Relaxed structures from a DFT study of the ligand transfer F* + AlCl(CH3)2 → Cl* + AlF(CH3)2, which hands Cl to a top Ga atom (originally bonded to 5 F) on GaF3(01-12) at its fivefold site

They can include metastable forms and reference structures, such as a clean host or a free molecule. Learned potentials proposed many of the starting structures, and made any amorphous part.

A slab (1 Al, 2 C, 1 Cl, 144 F, 48 Ga and 6 H atoms), relaxed in r2SCAN+rVV10 with the first 56 atoms held:
202
Lattice="14.2072 0 0 0.9766 14.1736 0 0 0 27.5" pbc="T T F"
F 6.819 0.623 6
F 13.922 0.623 6
F 3.511 4.167 6.001
F 10.614 4.166 6
F 7.306 7.71 6
F 14.411 7.71 6
F 3.999 11.253 6
F 11.103 11.253 6
F 2.131 0.551 7.268
F 9.235 0.551 7.268
F 4.355 1.89 7.332
F 11.459 1.89 7.331
F 5.927 4.095 7.269
F 13.031 4.095 7.268
F 1.047 5.433 7.332
F 8.151 5.433 7.331
F 2.62 7.638 7.269
F 9.723 7.638 7.268
F 4.843 8.977 7.332
F 11.947 8.977 7.331
F 6.415 11.182 7.269
F 13.519 11.181 7.269
F 1.536 12.52 7.332
F 8.639 12.52 7.331
Ga 0.254 0.226 7.605
Ga 7.357 0.226 7.605
Ga 4.05 3.77 7.606
Ga 11.153 3.77 7.605
Ga 0.742 7.313 7.606
Ga 7.846 7.313 7.605
Ga 4.538 10.857 7.605
Ga 11.642 10.857 7.605
Ga 3.792 0.278 8.02
Ga 10.896 0.278 8.02
Ga 0.484 3.821 8.02
Ga 7.588 3.821 8.02
Ga 4.28 7.365 8.02
Ga 11.384 7.365 8.02
Ga 0.973 10.908 8.02
Ga 8.076 10.908 8.02
F 7.137 2.047 8.249
F 14.241 2.047 8.249
F 2.252 3.317 8.225
F 9.355 3.317 8.225
F 3.829 5.591 8.25
F 10.933 5.591 8.249
F 6.048 6.86 8.226
F 13.151 6.86 8.225
F 7.626 9.134 8.249
F 14.729 9.134 8.25
F 2.74 10.403 8.225
F 9.844 10.403 8.225
F 4.318 12.678 8.249
F 11.421 12.678 8.249
F 6.536 13.947 8.225
F 13.639 13.947 8.225
F 4.576 3.442 9.463
F 11.677 3.443 9.463
F 1.227 7.023 9.517
F 8.374 6.99 9.461
F 5.063 10.537 9.464
F 12.161 10.537 9.468
F 1.753 14.068 9.459
F 8.855 14.08 9.467
F 3.417 0.88 9.71
F 10.518 0.881 9.709
F 7.216 4.423 9.71
F 14.301 4.431 9.698
F 3.916 7.965 9.709
F 11.035 7.972 9.712
F 7.704 11.513 9.709
F 14.805 11.494 9.714
F 1.009 2.232 10.837
F 2.466 4.418 10.842
F 6.265 7.975 10.847
F 2.948 11.516 10.849
F 5.768 0.89 10.861
F 12.869 0.889 10.854
F 8.117 2.245 10.875
F 9.568 4.429 10.86
F 4.831 5.774 10.87
F 11.918 5.785 10.869
F 1.5 9.314 10.946
F 8.61 9.335 10.868
F 10.05 11.524 10.859
F 5.296 12.877 10.873
F 12.397 12.877 10.873
F 13.381 7.98 10.955
Ga 0.465 0.461 11.206
Ga 7.571 0.47 11.219
Ga 4.27 4.011 11.215
Ga 11.374 4.012 11.211
Ga 8.065 7.558 11.211
Ga 4.749 11.096 11.217
Ga 11.853 11.099 11.22
Ga 0.973 7.54 11.336
Ga 0.719 4.002 11.437
Ga 4.025 0.473 11.478
Ga 11.127 0.475 11.477
Ga 7.823 4.02 11.478
Ga 4.527 7.555 11.475
Ga 11.622 7.562 11.483
Ga 1.205 11.099 11.482
Ga 8.309 11.106 11.479
F 2.213 0.06 11.827
F 9.319 0.06 11.833
F 3.734 2.303 11.838
F 10.837 2.304 11.837
F 6.015 3.594 11.833
F 13.12 3.585 11.824
F 7.533 5.847 11.837
F 2.744 7.085 11.818
F 9.811 7.135 11.812
F 4.224 9.384 11.83
F 11.312 9.393 11.841
F 6.501 10.689 11.824
F 13.598 10.693 11.836
F 0.905 12.935 11.827
F 8.014 12.936 11.84
F 0.426 5.799 11.863
F 0.095 1.111 12.976
F 7.204 1.109 12.99
F 3.88 4.637 12.994
F 11.015 4.647 12.984
F 7.704 8.197 12.976
F 4.393 11.749 12.98
F 11.477 11.747 12.985
F 0.714 8.055 13.149
F 11.664 0.137 13.237
F 4.565 0.15 13.239
F 1.276 3.587 13.181
F 8.367 3.677 13.232
F 5.088 7.195 13.217
F 12.131 7.201 13.233
F 1.767 10.8 13.221
F 8.841 10.77 13.238
F 2.473 1.047 14.443
F 6.276 4.573 14.434
F 3.016 8.097 14.435
F 10.069 8.124 14.419
F 5.365 9.537 14.383
F 13.856 11.711 14.431
F 2.06 13.075 14.434
F 9.578 1.027 14.475
F 11.959 2.441 14.464
F 4.836 2.46 14.507
F 13.39 4.533 14.512
F 1.515 5.88 14.475
F 8.678 5.98 14.469
F 12.44 9.541 14.474
F 6.762 11.665 14.48
F 9.129 13.079 14.474
Ga 0.681 0.679 14.653
Ga 7.772 0.699 14.68
Ga 11.555 4.231 14.676
Ga 4.476 4.261 14.682
Ga 8.278 7.783 14.664
Ga 4.958 11.315 14.668
Ga 12.069 11.337 14.668
Ga 0.994 4.162 14.979
Ga 1.243 7.726 14.977
Ga 4.271 0.674 15.099
Ga 11.383 0.675 15.094
Ga 8.073 4.229 15.085
Ga 4.789 7.79 15.065
Ga 11.863 7.772 15.074
Ga 1.456 11.32 15.072
Ga 8.566 11.307 15.101
F 6.642 7.306 15.334
F 13.657 7.277 15.343
F 0.919 9.54 15.343
F 6.124 0.258 15.383
F 13.251 0.257 15.366
F 0.53 2.371 15.427
F 7.609 2.378 15.427
F 2.816 3.807 15.409
F 9.919 3.764 15.371
F 11.402 5.893 15.436
F 8.114 9.455 15.434
F 3.32 10.861 15.363
F 10.423 10.886 15.366
F 4.789 13.001 15.42
F 11.9 13.011 15.443
F 4.333 5.925 15.451
F 3.883 1.234 16.702
F 11.071 1.265 16.701
F 0.567 4.615 16.726
F 7.717 4.79 16.692
F 11.456 8.311 16.682
F 4.615 8.448 16.668
F 1.141 11.945 16.669
F 8.239 11.887 16.708
Cl 1.854 7.37 17.15
H 12.626 6.595 18.029
Al 0.789 5.602 18.237
H 3.036 4.447 18.603
C 13.241 6.157 18.818
C 2.208 4.76 19.244
H 12.687 5.314 19.241
H 13.312 6.91 19.609
H 1.85 3.867 19.764
H 2.625 5.426 20.003

A slab (1 Al, 2 C, 1 Cl, 144 F, 48 Ga and 6 H atoms), relaxed in r2SCAN+rVV10 with the first 56 atoms held:
202
Lattice="14.2072 0 0 0.9766 14.1736 0 0 0 27.5" pbc="T T F"
F 6.819 0.623 6
F 13.922 0.623 6
F 3.511 4.167 6.001
F 10.614 4.166 6
F 7.306 7.71 6
F 14.411 7.71 6
F 3.999 11.253 6
F 11.103 11.253 6
F 2.131 0.551 7.268
F 9.235 0.551 7.268
F 4.355 1.89 7.332
F 11.459 1.89 7.331
F 5.927 4.095 7.269
F 13.031 4.095 7.268
F 1.047 5.433 7.332
F 8.151 5.433 7.331
F 2.62 7.638 7.269
F 9.723 7.638 7.268
F 4.843 8.977 7.332
F 11.947 8.977 7.331
F 6.415 11.182 7.269
F 13.519 11.181 7.269
F 1.536 12.52 7.332
F 8.639 12.52 7.331
Ga 0.254 0.226 7.605
Ga 7.357 0.226 7.605
Ga 4.05 3.77 7.606
Ga 11.153 3.77 7.605
Ga 0.742 7.313 7.606
Ga 7.846 7.313 7.605
Ga 4.538 10.857 7.605
Ga 11.642 10.857 7.605
Ga 3.792 0.278 8.02
Ga 10.896 0.278 8.02
Ga 0.484 3.821 8.02
Ga 7.588 3.821 8.02
Ga 4.28 7.365 8.02
Ga 11.384 7.365 8.02
Ga 0.973 10.908 8.02
Ga 8.076 10.908 8.02
F 7.137 2.047 8.249
F 14.241 2.047 8.249
F 2.252 3.317 8.225
F 9.355 3.317 8.225
F 3.829 5.591 8.25
F 10.933 5.591 8.249
F 6.048 6.86 8.226
F 13.151 6.86 8.225
F 7.626 9.134 8.249
F 14.729 9.134 8.25
F 2.74 10.403 8.225
F 9.844 10.403 8.225
F 4.318 12.678 8.249
F 11.421 12.678 8.249
F 6.536 13.947 8.225
F 13.639 13.947 8.225
F 4.575 3.442 9.463
F 11.676 3.443 9.462
F 1.227 7.022 9.516
F 8.375 6.991 9.462
F 5.063 10.538 9.464
F 12.16 10.537 9.468
F 1.752 14.068 9.459
F 8.855 14.08 9.467
F 3.417 0.88 9.71
F 10.519 0.879 9.71
F 7.215 4.423 9.71
F 14.299 4.433 9.697
F 3.916 7.964 9.709
F 11.036 7.971 9.713
F 7.705 11.513 9.709
F 14.804 11.494 9.714
F 1.008 2.232 10.834
F 2.466 4.418 10.838
F 6.266 7.976 10.848
F 2.948 11.516 10.849
F 5.768 0.89 10.862
F 12.868 0.888 10.855
F 8.116 2.245 10.875
F 9.567 4.429 10.859
F 4.831 5.774 10.869
F 11.918 5.785 10.871
F 1.5 9.314 10.945
F 8.61 9.336 10.869
F 10.05 11.524 10.861
F 5.296 12.877 10.874
F 12.397 12.877 10.876
F 13.381 7.979 10.956
Ga 0.465 0.461 11.206
Ga 7.571 0.47 11.219
Ga 4.269 4.011 11.214
Ga 11.372 4.012 11.211
Ga 8.066 7.558 11.211
Ga 4.749 11.096 11.217
Ga 11.854 11.098 11.222
Ga 0.974 7.54 11.335
Ga 0.718 4.002 11.434
Ga 4.025 0.473 11.479
Ga 11.126 0.474 11.479
Ga 7.822 4.019 11.478
Ga 4.527 7.555 11.475
Ga 11.623 7.562 11.486
Ga 1.205 11.099 11.481
Ga 8.309 11.106 11.48
F 2.213 0.06 11.828
F 9.318 0.06 11.834
F 3.733 2.303 11.837
F 10.836 2.304 11.837
F 6.014 3.593 11.831
F 13.12 3.585 11.821
F 7.534 5.847 11.838
F 2.744 7.084 11.817
F 9.811 7.135 11.814
F 4.224 9.384 11.83
F 11.313 9.392 11.843
F 6.501 10.689 11.824
F 13.598 10.691 11.836
F 0.905 12.935 11.827
F 8.014 12.936 11.84
F 0.426 5.799 11.861
F 0.096 1.111 12.975
F 7.204 1.108 12.991
F 3.879 4.636 12.993
F 11.012 4.647 12.983
F 7.707 8.197 12.977
F 4.392 11.749 12.98
F 11.477 11.745 12.987
F 0.714 8.057 13.147
F 11.662 0.137 13.239
F 4.564 0.153 13.24
F 1.279 3.584 13.175
F 8.366 3.677 13.231
F 5.089 7.195 13.216
F 12.129 7.202 13.238
F 1.768 10.801 13.221
F 8.841 10.771 13.239
F 2.473 1.051 14.444
F 6.274 4.574 14.425
F 3.02 8.1 14.429
F 10.072 8.121 14.435
F 5.365 9.537 14.382
F 13.855 11.71 14.427
F 2.06 13.077 14.435
F 9.577 1.024 14.48
F 11.955 2.44 14.461
F 4.833 2.461 14.512
F 13.388 4.53 14.491
F 1.519 5.883 14.462
F 8.678 5.979 14.474
F 12.438 9.54 14.485
F 6.759 11.666 14.481
F 9.127 13.078 14.479
Ga 0.68 0.681 14.653
Ga 7.769 0.698 14.681
Ga 11.553 4.229 14.674
Ga 4.474 4.263 14.681
Ga 8.279 7.782 14.666
Ga 4.956 11.316 14.669
Ga 12.068 11.337 14.671
Ga 0.991 4.165 14.967
Ga 1.248 7.725 14.972
Ga 4.269 0.674 15.1
Ga 11.383 0.675 15.097
Ga 8.067 4.228 15.085
Ga 4.79 7.792 15.063
Ga 11.868 7.767 15.084
Ga 1.455 11.321 15.071
Ga 8.563 11.306 15.103
F 6.642 7.304 15.331
F 13.664 7.272 15.341
F 0.92 9.539 15.341
F 6.122 0.258 15.384
F 13.251 0.258 15.366
F 0.529 2.375 15.425
F 7.606 2.378 15.425
F 2.811 3.811 15.407
F 9.915 3.767 15.372
F 4.333 5.926 15.45
F 11.409 5.887 15.441
F 8.111 9.454 15.432
F 3.319 10.862 15.365
F 10.422 10.887 15.37
F 4.786 13.002 15.419
F 11.902 13.011 15.448
F 3.88 1.233 16.704
F 11.081 1.274 16.704
F 0.551 4.637 16.704
F 7.691 4.784 16.691
F 11.472 8.297 16.697
F 4.622 8.446 16.669
F 1.136 11.948 16.666
F 8.23 11.876 16.713
Cl 1.871 7.374 17.141
Al 0.89 5.56 18.233
H 12.793 6.702 18.218
H 2.742 3.827 18.513
C 13.382 6.112 18.925
C 2.363 4.661 19.113
H 12.777 5.251 19.225
H 3.21 5.325 19.303
H 13.509 6.729 19.82
H 2.06 4.244 20.077

A slab (1 Al, 2 C, 1 Cl, 144 F, 48 Ga and 6 H atoms), relaxed in r2SCAN+rVV10 with the first 56 atoms held:
202
Lattice="14.2072 0 0 0.9766 14.1736 0 0 0 27.5" pbc="T T F"
F 6.819 0.623 6
F 13.922 0.623 6
F 3.511 4.167 6.001
F 10.614 4.166 6
F 7.306 7.71 6
F 14.411 7.71 6
F 3.999 11.253 6
F 11.103 11.253 6
F 2.131 0.551 7.268
F 9.235 0.551 7.268
F 4.355 1.89 7.332
F 11.459 1.89 7.331
F 5.927 4.095 7.269
F 13.031 4.095 7.268
F 1.047 5.433 7.332
F 8.151 5.433 7.331
F 2.62 7.638 7.269
F 9.723 7.638 7.268
F 4.843 8.977 7.332
F 11.947 8.977 7.331
F 6.415 11.182 7.269
F 13.519 11.181 7.269
F 1.536 12.52 7.332
F 8.639 12.52 7.331
Ga 0.254 0.226 7.605
Ga 7.357 0.226 7.605
Ga 4.05 3.77 7.606
Ga 11.153 3.77 7.605
Ga 0.742 7.313 7.606
Ga 7.846 7.313 7.605
Ga 4.538 10.857 7.605
Ga 11.642 10.857 7.605
Ga 3.792 0.278 8.02
Ga 10.896 0.278 8.02
Ga 0.484 3.821 8.02
Ga 7.588 3.821 8.02
Ga 4.28 7.365 8.02
Ga 11.384 7.365 8.02
Ga 0.973 10.908 8.02
Ga 8.076 10.908 8.02
F 7.137 2.047 8.249
F 14.241 2.047 8.249
F 2.252 3.317 8.225
F 9.355 3.317 8.225
F 3.829 5.591 8.25
F 10.933 5.591 8.249
F 6.048 6.86 8.226
F 13.151 6.86 8.225
F 7.626 9.134 8.249
F 14.729 9.134 8.25
F 2.74 10.403 8.225
F 9.844 10.403 8.225
F 4.318 12.678 8.249
F 11.421 12.678 8.249
F 6.536 13.947 8.225
F 13.639 13.947 8.225
F 4.574 3.44 9.462
F 11.67 3.446 9.464
F 1.231 7.027 9.517
F 8.377 6.988 9.458
F 5.066 10.53 9.463
F 12.16 10.538 9.468
F 1.753 14.072 9.46
F 8.852 14.079 9.467
F 3.42 0.877 9.711
F 10.517 0.877 9.709
F 7.213 4.423 9.709
F 14.321 4.415 9.71
F 3.897 7.992 9.693
F 11.034 7.97 9.713
F 7.701 11.511 9.709
F 14.806 11.493 9.714
F 4.828 5.776 10.839
F 6.268 7.979 10.819
F 2.953 11.507 10.849
F 5.767 0.885 10.863
F 12.868 0.885 10.853
F 1.018 2.233 10.862
F 8.113 2.246 10.879
F 2.466 4.419 10.857
F 9.561 4.43 10.859
F 11.913 5.786 10.873
F 1.506 9.316 10.944
F 8.607 9.334 10.872
F 10.048 11.522 10.858
F 5.298 12.87 10.877
F 12.396 12.875 10.876
F 13.382 7.987 10.957
Ga 0.466 0.464 11.21
Ga 7.571 0.469 11.22
Ga 4.266 4.009 11.212
Ga 11.37 4.011 11.217
Ga 8.066 7.556 11.206
Ga 4.752 11.093 11.211
Ga 11.854 11.097 11.222
Ga 0.973 7.542 11.337
Ga 4.525 7.555 11.425
Ga 4.023 0.471 11.482
Ga 11.127 0.474 11.479
Ga 0.72 4.001 11.48
Ga 7.821 4.021 11.479
Ga 11.623 7.562 11.486
Ga 1.204 11.098 11.483
Ga 8.31 11.107 11.478
F 2.216 0.049 11.825
F 9.316 0.055 11.829
F 3.738 2.3 11.842
F 10.829 2.301 11.835
F 6.012 3.601 11.831
F 13.114 3.576 11.815
F 7.525 5.852 11.834
F 2.756 7.093 11.817
F 9.804 7.14 11.816
F 4.246 9.376 11.844
F 11.308 9.394 11.838
F 6.501 10.684 11.826
F 13.599 10.69 11.838
F 0.908 12.932 11.824
F 8.014 12.933 11.843
F 0.421 5.81 11.858
F 0.094 1.096 12.977
F 7.201 1.105 12.992
F 10.985 4.636 12.983
F 3.906 4.656 12.985
F 7.682 8.195 12.977
F 4.383 11.725 12.986
F 11.469 11.741 12.985
F 0.748 8.074 13.145
F 4.562 0.124 13.237
F 11.657 0.136 13.237
F 1.272 3.628 13.225
F 8.339 3.686 13.243
F 5.127 7.195 13.163
F 12.127 7.206 13.233
F 1.776 10.816 13.224
F 8.836 10.764 13.24
F 2.482 1.028 14.445
F 13.364 4.559 14.39
F 10.071 8.13 14.411
F 6.747 11.65 14.445
F 13.848 11.712 14.434
F 9.57 1.026 14.457
F 4.849 2.441 14.455
F 11.949 2.439 14.488
F 6.255 4.574 14.486
F 1.567 5.92 14.454
F 8.645 5.989 14.478
F 3.054 8.145 14.478
F 5.36 9.527 14.532
F 12.427 9.545 14.479
F 2.056 13.08 14.462
F 9.123 13.072 14.496
Ga 0.672 0.692 14.666
Ga 7.772 0.702 14.682
Ga 4.454 4.233 14.677
Ga 11.573 4.241 14.674
Ga 8.289 7.788 14.655
Ga 4.947 11.35 14.677
Ga 12.056 11.335 14.672
Ga 1.249 7.714 14.981
Ga 4.811 7.744 14.957
Ga 4.273 0.689 15.092
Ga 11.378 0.676 15.1
Ga 0.953 4.218 15.068
Ga 8.073 4.22 15.104
Ga 11.868 7.764 15.087
Ga 1.44 11.328 15.073
Ga 8.556 11.306 15.097
F 13.66 7.287 15.32
F 0.929 9.539 15.317
F 13.232 0.236 15.361
F 6.127 0.252 15.375
F 0.52 2.354 15.417
F 7.609 2.377 15.443
F 2.833 3.804 15.41
F 9.919 3.781 15.366
F 11.385 5.904 15.431
F 4.313 5.956 15.394
F 6.622 7.335 15.353
F 8.104 9.444 15.436
F 3.325 10.869 15.388
F 10.404 10.888 15.375
F 11.882 13.004 15.439
F 4.798 13.013 15.45
F 11.011 1.229 16.708
F 3.933 1.262 16.7
F 0.482 4.66 16.684
F 7.711 4.81 16.704
F 4.576 8.283 16.717
F 11.447 8.318 16.684
F 8.151 11.833 16.706
F 1.142 11.911 16.688
Cl 1.686 7.39 17.204
H 5.46 5.691 18.036
H 3.808 5.061 18.072
Al 3.782 7.615 18.214
C 4.472 5.823 18.49
H 3.211 9.993 18.921
C 3.619 9.112 19.423
H 4.586 5.59 19.552
H 4.587 9.393 19.848
H 2.957 8.888 20.263

A molecule (1 Al, 2 C, 1 F and 6 H atoms), relaxed in r2SCAN+rVV10:
10
pbc="F F F"
F 0.632 -0.088 -2.177
Al 0.167 -0.032 -0.588
C -1.597 0.691 -0.243
H -2.355 0.181 -0.844
H -1.895 0.62 0.804
H -1.644 1.746 -0.529
C 1.46 -0.68 0.702
H 2.346 -0.038 0.716
H 1.07 -0.721 1.72
H 1.815 -1.679 0.437
